Relaxed surfaces of LuScO3 (R-3)

Miller indices refer to the conventional cell with roughly a = 5.5 Å, c = 14.5 Å. A slab's termination, or an adsorbate's site, needn't be the most stable one. Unless it was free, the lattice is the bulk crystal's, which may come from another functional.

A (01-12) slab (6 Lu, 18 O and 6 Sc atoms), relaxed in r2SCAN:
30
Lattice="5.4751 0 0 0 5.7915 0 0 0 25.6325" pbc="T T F"
O 0.791 3.725 7.729
O 1.821 0.87 7.801
Lu 2.619 4.675 8.015
Sc 0.154 1.848 8.152
O 4.358 0.246 8.723
O 3.848 3.03 8.831
Sc 2.792 1.445 9.609
Lu 5.423 4.433 9.683
O 0.865 2.222 10.02
O 2.011 5.11 10.049
O 3.506 1.206 11.565
O 4.601 4.127 11.682
Lu 5.471 2.028 11.966
Sc 2.736 4.985 11.99
O 1.116 0.395 12.839
O 1.621 3.424 12.794
Sc 0.001 4.626 13.643
Lu 2.742 1.791 13.667
O 3.612 5.484 13.951
O 4.706 2.613 14.067
O 1.872 1.597 15.612
O 0.727 4.501 15.584
Lu 2.789 5.177 15.949
Sc 5.421 2.374 16.023
O 4.364 0.789 16.801
O 3.855 3.573 16.909
Sc 2.584 1.971 17.48
Lu 0.119 4.935 17.617
O 0.916 2.949 17.831
O 1.947 0.094 17.904

A (11-20) slab (8 Lu, 24 O and 8 Sc atoms), relaxed in r2SCAN:
40
Lattice="5.7915 0 0 0.6155 7.946 0 0 0 25.6809" pbc="T T F"
O 3.928 4.798 7.926
O 0.86 2.853 7.974
O 2.509 7.251 8.299
Lu 4.682 2.99 8.726
Lu 1.909 4.746 8.688
Sc 4.332 6.616 8.829
Sc 1.86 1.229 8.879
O 3.98 0.865 9.194
O 6.135 5.841 9.797
O 2.607 3.087 9.87
O 3.413 5.83 10.446
O 0.989 0.891 10.653
O 5.324 3.228 10.715
Lu 4.603 1.187 11.383
Lu 1.741 6.78 11.369
Sc 4.997 5.092 11.54
Sc 1.489 2.866 11.565
O 5.432 7.131 12.243
O 1.222 4.764 12.319
O 3.039 2.014 12.628
O 0.164 1.959 13.053
O 4.178 4.788 13.438
O 2.597 7.155 13.362
Sc 1.714 1.107 14.116
Sc 4.613 6.827 14.141
Lu 4.392 2.786 14.298
Lu 2.078 5.139 14.312
O 3.671 0.745 14.966
O 2.214 3.082 15.028
O 6.198 6.089 15.235
O 0.596 0.886 15.81
O 3.475 6.078 15.884
O 5.015 3.108 16.487
Sc 1.343 2.744 16.802
Sc 5.278 5.303 16.852
Lu 4.313 0.983 16.955
Lu 1.91 7.173 16.993
O 1.31 4.668 17.382
O 2.343 1.12 17.707
O 5.682 7.121 17.755

A (0001) slab (6 Lu, 18 O and 6 Sc atoms), relaxed in r2SCAN:
30
Lattice="5.4751 0 0 -2.7376 4.7416 0 0 0 29.2143" pbc="T T F"
Sc 0 0 8.054
O 3.633 0.106 8.523
O 1.013 1.542 8.523
O 3.567 3.093 8.523
Lu 0 3.161 9.454
Lu 2.738 1.581 9.971
O -0.793 1.705 11.006
O 1.657 3.202 11.006
O -0.864 4.576 11.006
Sc 0 0 11.917
Sc 0 3.161 12.494
O 0.731 1.444 13.381
O -1.853 3.387 13.381
O 1.122 4.653 13.381
Lu 2.738 1.581 14.184
Lu 0 0 15.03
O 2.007 0.137 15.833
O 4.353 1.669 15.833
O 1.853 2.935 15.833
Sc 0 3.161 16.72
Sc 2.738 1.581 17.297
O 0.864 1.747 18.208
O -1.657 3.12 18.208
O 0.793 4.617 18.208
Lu 0 0 19.243
Lu 0 3.161 19.761
O 1.724 0.038 20.691
O 4.58 1.474 20.691
O 1.908 3.229 20.691
Sc 2.738 1.581 21.16

A (02-21) slab (10 Lu, 30 O and 10 Sc atoms), relaxed in r2SCAN:
50
Lattice="5.4751 0 0 -2.7376 9.8334 0 0 0 26.285" pbc="T T F"
O 3.687 0.782 7.499
O -2.141 8.544 7.81
Lu -0.101 8.883 8.037
O 0.623 2.49 8.31
Sc 2.569 2.178 8.362
O -0.86 5.83 8.919
Lu 5.342 0.427 9.003
Sc 2.92 6.901 9.042
O 1.209 8.117 9.417
O 2.02 0.553 9.465
Lu -0.001 3.966 9.737
O 3.527 2.963 9.903
O 1.701 5.459 10.038
O -1.671 7.827 10.532
Sc 0.1 6.838 10.605
O 4.675 0.546 11.1
Sc 2.746 1.286 11.308
O 1.152 2.793 11.355
Lu 2.747 4.386 11.604
O -0.674 5.141 11.683
Lu 2.729 8.566 12.201
O 0.859 7.469 12.415
O 1.636 0.244 12.617
Sc 0.013 1.781 12.739
O 3.58 2.6 12.751
O 1.895 4.947 13.534
Sc -0.013 5.766 13.546
O -1.636 7.303 13.668
O 4.616 0.078 13.87
Lu 0.009 8.814 14.084
O 0.674 2.406 14.602
Lu 2.728 3.161 14.681
O -1.152 4.754 14.93
Sc 2.729 6.261 14.977
O 0.8 7.001 15.185
Sc -0.1 0.709 15.68
O -1.066 9.553 15.753
O 3.774 2.088 16.247
O 1.948 4.584 16.382
Lu 0.001 3.581 16.548
O 3.455 6.994 16.82
O 1.528 9.263 16.868
Sc 2.555 0.646 17.243
Lu 0.133 7.12 17.282
O 0.86 1.717 17.366
Sc 2.906 5.369 17.923
O -0.623 5.057 17.975
Lu 2.839 8.497 18.248
O -0.596 8.836 18.475
O 1.788 6.765 18.786
